Relaxed surfaces of Cu3NbSe2S2 (Cmm2)

Miller indices refer to the conventional cell with roughly a = 7.8 Å, b = 8.1 Å, c = 5.6 Å. A slab's termination, or an adsorbate's site, needn't be the most stable one. Unless it was free, the lattice is the bulk crystal's, which may come from another functional.

A (110) slab (18 Cu, 6 Nb, 12 S and 12 Se atoms), relaxed in r2SCAN:
48
Lattice="7.8798 0 0 0.0097 7.8798 0 0 0 31.4982" pbc="T T F"
Cu 5.917 1.853 7.696
Se 2.004 0.028 8.744
Se 5.948 3.927 8.754
S 5.94 0.015 8.919
S 2.009 3.907 8.907
Nb 2.003 5.879 10.075
Cu 0.062 0.04 10.196
Cu 0.135 3.815 10.215
Cu 3.909 3.891 10.202
Cu 3.977 7.848 10.193
Nb 5.942 1.947 10.265
S 3.896 5.881 11.436
S 7.857 1.936 11.546
Se 0.045 5.882 11.569
Se 3.967 1.942 11.679
Cu 2.11 5.888 12.905
Cu 6.053 1.953 13.014
Se 2.116 0.098 14.285
Se 6.07 4.032 14.334
S 2.127 4.09 14.412
S 6.063 0.159 14.475
Cu 4.122 0.059 15.749
Cu 0.222 3.964 15.749
Cu 4.058 4.04 15.741
Nb 2.121 6.003 15.711
Cu 0.141 0.128 15.757
Nb 6.06 2.067 15.787
S 4.029 5.997 17.023
S 0.093 2.059 17.086
Se 4.085 2.065 17.213
Se 0.156 5.995 17.164
Cu 2.235 6.01 18.484
Cu 6.175 2.078 18.593
Se 2.239 0.216 19.819
Se 6.183 4.143 19.929
S 2.25 4.206 19.952
S 6.179 0.292 20.063
Nb 2.241 6.121 21.233
Cu 4.213 0.214 21.306
Cu 0.29 0.276 21.297
Cu 0.37 4.05 21.284
Cu 4.146 4.119 21.302
Nb 6.184 2.185 21.424
S 0.277 2.176 22.591
S 4.173 6.12 22.579
Se 0.261 6.117 22.744
Se 4.156 2.176 22.754
Cu 2.336 6.146 23.802

A (110) slab (9 Cu, 3 Nb, 6 S and 6 Se atoms), relaxed in r2SCAN with the first 10 atoms held:
24
Lattice="5.5685 0 0 0 5.5753 0 0 0 30.1525" pbc="T T F"
Se 1.432 4.178 11.617
Cu 2.896 0.085 12.963
Se 1.432 1.568 14.308
S 4.175 4.399 14.443
Cu 0.009 0.17 15.749
Nb 2.82 0.17 15.749
Cu 2.896 2.958 15.749
S 4.175 1.517 17.055
Se 1.432 4.348 17.19
Cu 2.896 0.256 18.535
Cu 2.882 5.499 7.605
Se 1.429 1.408 8.655
S 4.19 4.217 8.83
Cu 0.015 0.003 10.156
Nb 2.821 0.006 10.205
Cu 2.898 2.792 10.161
S 4.186 1.356 11.474
Se 1.443 1.72 19.85
S 4.172 4.567 19.979
Cu 0.022 0.318 21.284
Nb 2.832 0.335 21.336
Cu 2.906 3.122 21.282
S 4.219 1.707 22.513
Se 1.42 4.477 22.67

A (001) slab (18 Cu, 6 Nb, 12 S and 12 Se atoms), relaxed in r2SCAN with the first 18 atoms held:
48
Lattice="7.7633 0 0 0 8.0042 0 0 0 31.4854" pbc="T T F"
Cu 0 0 12.958
Cu 3.882 4.002 12.958
Se 2.007 0 14.381
Se 5.756 0 14.381
Se 1.875 4.002 14.381
Se 5.889 4.002 14.381
Nb 0 0 15.769
Cu 1.941 2.001 15.846
Cu 5.822 2.001 15.846
Nb 3.882 4.002 15.769
Cu 1.941 6.003 15.846
Cu 5.822 6.003 15.846
S 0 1.876 17.124
S 3.882 2.126 17.124
S 3.882 5.878 17.124
S 0 6.128 17.124
Cu 0 0 18.527
Cu 3.882 4.002 18.527
Cu 0 0 7.68
Se 2.027 0 8.828
Se 5.736 0 8.828
Se 1.841 4.002 8.837
Se 5.922 4.002 8.837
Nb 3.882 4.002 10.132
Nb 0 0 10.261
Cu 1.905 2.053 10.297
Cu 5.859 2.053 10.297
Cu 1.905 5.952 10.297
Cu 5.859 5.952 10.297
S 3.882 2.137 11.53
S 3.882 5.867 11.53
S 0 1.882 11.593
S 0 6.122 11.593
Se 1.868 4.002 19.902
Se 5.895 4.002 19.902
Se 1.986 0 19.983
Se 5.777 0 19.983
Nb 3.882 4.002 21.266
Nb 0 0 21.432
Cu 1.903 2.038 21.389
Cu 5.86 2.038 21.389
Cu 1.903 5.966 21.389
Cu 5.86 5.966 21.389
S 0 1.938 22.662
S 3.882 2.108 22.671
S 3.882 5.896 22.671
S 0 6.066 22.662
Cu 3.882 4.002 23.818

A (010) slab (9 Cu, 3 Nb, 6 S and 6 Se atoms), relaxed in r2SCAN:
24
Lattice="5.5685 0 0 0 7.7633 0 0 0 26.7864" pbc="T T F"
S 4.238 7.58 7.508
Cu 3.023 5.777 7.78
Nb 2.818 0.047 9.353
Se 1.39 1.988 9.377
Cu 0.005 7.737 9.405
Se 1.421 5.726 9.465
S 4.149 0.059 11.253
Cu 2.827 1.976 11.366
Cu 2.915 5.883 11.407
S 4.156 3.91 11.519
Se 1.405 1.913 13.393
Nb 2.802 3.911 13.393
Cu 5.56 3.92 13.393
Se 1.426 5.929 13.393
S 4.156 3.91 15.267
Cu 2.827 1.976 15.421
Cu 2.915 5.883 15.379
S 4.149 0.059 15.533
Se 1.421 5.726 17.321
Nb 2.818 0.047 17.433
Se 1.39 1.988 17.409
Cu 0.005 7.737 17.382
Cu 3.023 5.777 19.006
S 4.238 7.58 19.278

A (111) slab (9 Cu, 3 Nb, 6 S and 6 Se atoms), relaxed in r2SCAN with the first 12 atoms held:
24
Lattice="5.5753 0 0 0.1704 7.878 0 0 0 26.609" pbc="T T F"
Cu 0 0.006 11.341
Se 4.178 2.031 11.329
S 4.399 5.969 11.272
Cu 5.66 4.018 11.414
Nb 5.575 1.993 13.329
Cu 2.788 2.047 13.383
S 1.347 3.875 13.365
Se 1.568 7.871 13.366
S 4.229 2.027 15.211
Cu 5.575 3.942 15.28
Se 4.178 5.967 15.268
Cu 5.49 0.076 15.353
Se 4.27 6.208 7.383
Cu 5.489 0.122 7.83
Se 1.571 3.986 9.437
Nb 0.153 5.928 9.369
Cu 2.947 6.033 9.461
S 1.524 7.863 9.494
Se 1.405 3.978 17.294
Nb 5.552 5.919 17.295
Cu 2.766 6.038 17.298
S 1.345 7.868 17.25
Cu 5.245 0.069 18.86
S 4.14 6.189 19.147
